Relaxed structures: InOBr on WSeTe

In the stack, the two sheets are strained by up to about 3% to share a cell.

The stack (Br16In16O16Se12Te12W12), relaxed in r2SCAN+rVV10:
84
Lattice="8.9728 0 0 2.7714 13.3517 0 0 0 27.0821" pbc="T T F"
Se 7.055 0.371 6.99
Se 1.304 1.483 6.992
Se 4.526 2.595 6.993
Se 7.747 3.708 6.993
Se 1.996 4.82 6.994
Se 5.218 5.932 6.994
Se 8.44 7.043 6.993
Se 2.69 8.155 6.991
Se 5.911 9.269 6.989
Se 9.132 10.384 6.987
Se 3.381 11.497 6.987
Se 6.604 12.61 6.989
W 0.002 0.005 8.614
W 3.225 1.115 8.616
W 6.447 2.227 8.616
W 0.696 3.34 8.617
W 3.917 4.453 8.619
W 7.139 5.567 8.62
W 1.388 6.68 8.619
W 4.61 7.791 8.616
W 7.832 8.902 8.611
W 2.082 10.014 8.608
W 5.303 11.13 8.609
W 8.524 12.245 8.612
Te 7.054 0.367 10.487
Te 1.306 1.48 10.487
Te 4.528 2.592 10.486
Te 7.748 3.706 10.485
Te 1.995 4.82 10.488
Te 5.216 5.934 10.49
Te 8.439 7.047 10.491
Te 2.691 8.162 10.486
Te 5.914 9.275 10.477
Te 9.133 10.384 10.469
Te 3.379 11.492 10.472
Te 6.601 12.604 10.481
Br 4.799 0.174 14.186
Br 8.507 1.842 14.183
Br 3.245 3.51 14.184
Br 6.958 5.179 14.183
Br 1.695 6.844 14.183
Br 5.404 8.509 14.19
Br 9.119 10.181 14.196
Br 3.862 11.856 14.194
In 0.31 0.17 16.14
In 4.021 1.839 16.138
In 7.732 3.508 16.137
In 2.47 5.176 16.137
In 6.182 6.844 16.138
In 9.893 8.512 16.14
In 4.632 10.182 16.141
In 8.342 11.853 16.141
O 2.166 1.004 16.8
O 5.877 2.673 16.8
O 9.587 4.342 16.8
O 4.325 6.01 16.801
O 8.037 7.679 16.801
O 2.776 9.349 16.8
O 6.487 11.018 16.8
O 10.199 12.687 16.8
O 4.796 0.17 17.453
O 8.508 1.839 17.452
O 3.246 3.508 17.452
O 6.957 5.177 17.452
O 1.696 6.846 17.452
O 5.407 8.515 17.454
O 9.118 10.184 17.455
O 3.857 11.853 17.455
In 6.652 1.005 18.12
In 1.391 2.674 18.12
In 5.102 4.343 18.12
In 8.813 6.012 18.12
In 3.552 7.681 18.12
In 7.263 9.35 18.121
In 10.974 11.019 18.121
In 5.712 12.688 18.12
Br 2.166 1.006 20.065
Br 5.877 2.675 20.064
Br 9.589 4.344 20.064
Br 4.327 6.012 20.065
Br 8.038 7.681 20.065
Br 2.777 9.35 20.065
Br 6.488 11.019 20.065
Br 10.199 12.689 20.065
